Relaxed structures: P63/mmc Cr2AlC(0001) on P63/m Si3N4(0001)

7 cells of Cr2AlC(0001) on 1 of Si3N4(0001), with [5-4-10] along [11-20]; the film is strained by +1.7% and +1.7% in the plane and −1.4% along its normal. The learned potential PET-MAD placed the film on the substrate, for up to three pairs of terminations. DFT then relaxed up to 6 Å on each side of the interface, with the rest of the substrate held and the rest of the film rigid, and the same atoms of each slab alone.

The strained slab of P63/mmc Cr2AlC(0001) alone (14 Al, 14 C and 28 Cr atoms), relaxed in r2SCAN+rVV10:
56
Lattice="7.5971 0 0 -3.7985 6.5793 0 0 0 24" pbc="T T F"
Cr 3.256 0.617 6.789
Cr 0.543 1.557 6.789
Cr 5.427 2.497 6.789
Cr 2.714 3.437 6.789
Cr 0.001 4.377 6.789
Cr -2.713 5.317 6.789
Cr 2.171 6.256 6.789
C 1.628 0.304 7.776
C 6.512 1.244 7.775
C 3.799 2.184 7.776
C 1.086 3.124 7.776
C -1.627 4.064 7.775
C 3.256 5.004 7.776
C 0.543 5.944 7.776
Cr 4.884 0.932 8.849
Cr 2.171 1.871 8.849
Cr -0.542 2.811 8.849
Cr 4.341 3.751 8.849
Cr 1.628 4.691 8.849
Cr -1.085 5.631 8.849
Cr 3.799 6.571 8.849
Al 3.257 0.615 10.918
Al 0.544 1.555 10.918
Al 5.427 2.495 10.918
Al 2.714 3.434 10.918
Al 0.001 4.374 10.918
Al -2.712 5.314 10.918
Al 2.171 6.254 10.918
Cr 4.884 0.927 12.983
Cr 2.17 1.867 12.983
Cr -0.543 2.807 12.983
Cr 4.341 3.747 12.983
Cr 1.628 4.686 12.983
Cr -1.085 5.626 12.983
Cr 3.798 6.566 12.983
C 1.628 0.299 14.047
C 6.512 1.239 14.047
C 3.799 2.179 14.047
C 1.085 3.118 14.047
C -1.628 4.058 14.047
C 3.256 4.998 14.047
C 0.543 5.938 14.047
Cr 3.256 0.613 15.085
Cr 0.542 1.553 15.085
Cr 5.426 2.493 15.085
Cr 2.713 3.432 15.085
Cr 0 4.372 15.085
Cr -2.713 5.312 15.085
Cr 2.17 6.252 15.085
Al 4.887 0.928 17.236
Al 2.174 1.868 17.236
Al -0.539 2.808 17.236
Al 4.344 3.748 17.236
Al 1.631 4.688 17.236
Al -1.082 5.628 17.236
Al 3.802 6.568 17.236

The interface (14 Al, 14 C, 28 Cr, 52 N and 39 Si atoms), relaxed in r2SCAN+rVV10:
147
Lattice="7.5971 0 0 -3.7985 6.5793 0 0 0 43.2" pbc="T T F"
N -0.004 4.39 6.647
N 5.223 0.261 6.84
N 1.411 1.934 6.847
N 4.756 4.396 6.844
Si 0.042 2.711 7.113
Si -1.481 5.187 7.116
Si 1.431 5.266 7.111
Si 5.189 1.179 8.245
Si 2.226 1.498 8.246
Si 3.978 3.906 8.247
N 3.799 2.194 8.303
N -1.04 2.274 8.343
N 2.345 4.546 8.344
N -1.315 6.343 8.345
N 5.251 0.237 9.766
N 1.377 1.915 9.766
Si -0.185 2.654 9.817
N -0.002 4.386 9.764
N 4.764 4.431 9.767
Si 1.59 5.095 9.819
Si -1.41 5.412 9.82
Si 5.178 1.157 11.229
Si 2.211 1.518 11.228
N -1.023 2.185 11.242
N 3.799 2.193 11.233
Si 4.006 3.905 11.229
N 2.416 4.599 11.242
N -1.394 6.373 11.243
N 5.205 0.201 12.685
N 1.37 1.972 12.685
Si -0.215 2.672 12.685
N 0 4.386 12.685
N 4.821 4.407 12.685
Si 1.592 5.057 12.685
Si -1.377 5.43 12.685
Si 5.176 1.149 14.136
Si 2.206 1.522 14.136
N -1.022 2.172 14.136
N 3.799 2.193 14.136
Si 4.014 3.907 14.136
N 2.428 4.608 14.136
N -1.406 6.378 14.136
N 5.205 0.201 15.587
N 1.37 1.972 15.587
Si -0.215 2.672 15.587
N 0 4.386 15.587
N 4.821 4.407 15.587
Si 1.592 5.057 15.587
Si -1.377 5.43 15.587
Si 5.176 1.149 17.039
Si 2.206 1.522 17.039
N -1.022 2.172 17.039
N 3.799 2.193 17.039
Si 4.014 3.907 17.039
N 2.428 4.608 17.039
N -1.406 6.378 17.039
N 5.205 0.201 18.49
N 1.37 1.972 18.49
Si -0.215 2.672 18.49
N 0 4.386 18.49
N 4.821 4.407 18.49
Si 1.592 5.057 18.49
Si -1.377 5.43 18.49
Si 5.176 1.155 19.947
Si 2.21 1.519 19.947
N -1.014 2.172 19.939
N 3.799 2.193 19.935
Si 4.008 3.906 19.946
N 2.424 4.617 19.94
N -1.411 6.371 19.939
N 5.185 0.22 21.405
N 1.396 1.978 21.406
Si -0.19 2.66 21.382
N 0 4.386 21.445
N 4.813 4.38 21.405
Si 1.589 5.084 21.383
Si -1.4 5.414 21.381
N -0.979 2.12 22.819
N 2.452 4.67 22.819
N -1.473 6.367 22.819
Si 5.165 1.163 22.886
Si 2.225 1.524 22.886
N 3.799 2.192 22.853
Si 4.007 3.89 22.886
N 5.019 0.25 24.338
N 1.506 2.108 24.337
Si -0.167 2.593 24.263
N 4.871 4.222 24.337
Si 1.637 5.139 24.263
Si -1.47 5.427 24.263
N 0 4.386 24.437
Al 4.396 0.606 26.138
Al 2.127 2.47 26.137
Al 4.875 3.503 26.137
Al 2.743 5.218 26.35
Al -0.65 1.596 26.35
Al 0 4.386 26.396
Al -2.091 6.345 26.35
Cr 2.723 0.953 28.239
Cr 5.409 1.881 28.239
Cr 0.565 2.817 28.249
Cr 3.262 3.744 28.239
Cr -1.641 4.68 28.249
Cr 1.074 5.659 28.249
Cr 3.798 6.579 28.205
C 5.964 0.321 29.287
C 1.095 1.252 29.288
C 3.798 2.192 29.298
C -1.083 3.124 29.293
C 1.634 4.078 29.294
C 4.336 5.004 29.288
C -0.551 5.954 29.294
Cr 4.339 0.625 30.345
Cr -0.54 1.559 30.331
Cr 2.172 2.507 30.346
Cr 4.886 3.443 30.345
Cr 0 4.385 30.338
Cr 2.717 5.33 30.331
Cr -2.177 6.266 30.331
Al 2.713 0.938 32.402
Al 5.426 1.878 32.402
Al 0.542 2.818 32.402
Al 3.256 3.758 32.402
Al -1.628 4.698 32.402
Al 1.085 5.638 32.402
Al 3.798 6.578 32.402
Cr 4.343 0.629 34.484
Cr -0.541 1.569 34.484
Cr 2.172 2.508 34.484
Cr 4.886 3.448 34.484
Cr 0.002 4.388 34.484
Cr 2.715 5.328 34.484
Cr -2.169 6.268 34.484
C 5.968 0.315 35.563
C 1.084 1.255 35.563
C 3.798 2.195 35.563
C -1.086 3.134 35.563
C 1.627 4.074 35.563
C 4.34 5.014 35.563
C -0.543 5.954 35.563
Cr 7.596 0 36.539
Cr 2.712 0.94 36.539
Cr 5.426 1.879 36.539
Cr 0.542 2.819 36.539
Cr 3.255 3.759 36.539
Cr -1.629 4.699 36.539
Cr 1.085 5.639 36.539

The strained slab of P63/mmc Cr2AlC(0001) alone (14 Al, 14 C and 28 Cr atoms), relaxed in r2SCAN+rVV10:
56
Lattice="7.5971 0 0 -3.7985 6.5793 0 0 0 24" pbc="T T F"
Al 4.34 0.619 6.88
Al -0.541 1.562 6.877
Al 2.179 2.501 6.879
Al 4.892 3.442 6.876
Al 0.004 4.378 6.877
Al 2.717 5.321 6.879
Al -2.169 6.266 6.88
Cr 2.715 0.933 8.933
Cr 5.428 1.873 8.931
Cr 0.545 2.812 8.931
Cr 3.259 3.752 8.93
Cr -1.625 4.693 8.93
Cr 1.087 5.632 8.93
Cr 3.801 6.573 8.931
C 5.972 0.306 9.983
C 1.088 1.247 9.985
C 3.801 2.186 9.984
C -1.083 3.126 9.983
C 1.631 4.066 9.983
C 4.344 5.006 9.983
C -0.54 5.946 9.984
Cr 4.345 0.619 11.032
Cr -0.539 1.559 11.031
Cr 2.175 2.5 11.032
Cr 4.888 3.439 11.031
Cr 0.004 4.379 11.031
Cr 2.717 5.319 11.031
Cr -2.167 6.259 11.032
Al 2.716 0.933 13.098
Al 5.429 1.872 13.098
Al 0.545 2.812 13.098
Al 3.258 3.752 13.098
Al -1.626 4.692 13.098
Al 1.088 5.632 13.098
Al 3.801 6.572 13.098
Cr 4.346 0.623 15.179
Cr -0.538 1.563 15.179
Cr 2.175 2.503 15.179
Cr 4.888 3.442 15.179
Cr 0.004 4.382 15.179
Cr 2.718 5.322 15.179
Cr -2.166 6.262 15.179
C 5.971 0.309 16.259
C 1.087 1.249 16.259
C 3.8 2.189 16.259
C -1.084 3.128 16.259
C 1.63 4.068 16.259
C 4.343 5.008 16.259
C -0.541 5.948 16.259
Cr 2.715 0.934 17.235
Cr 5.428 1.873 17.235
Cr 0.545 2.813 17.235
Cr 3.258 3.753 17.235
Cr -1.626 4.693 17.235
Cr 1.087 5.633 17.235
Cr 3.8 6.573 17.235
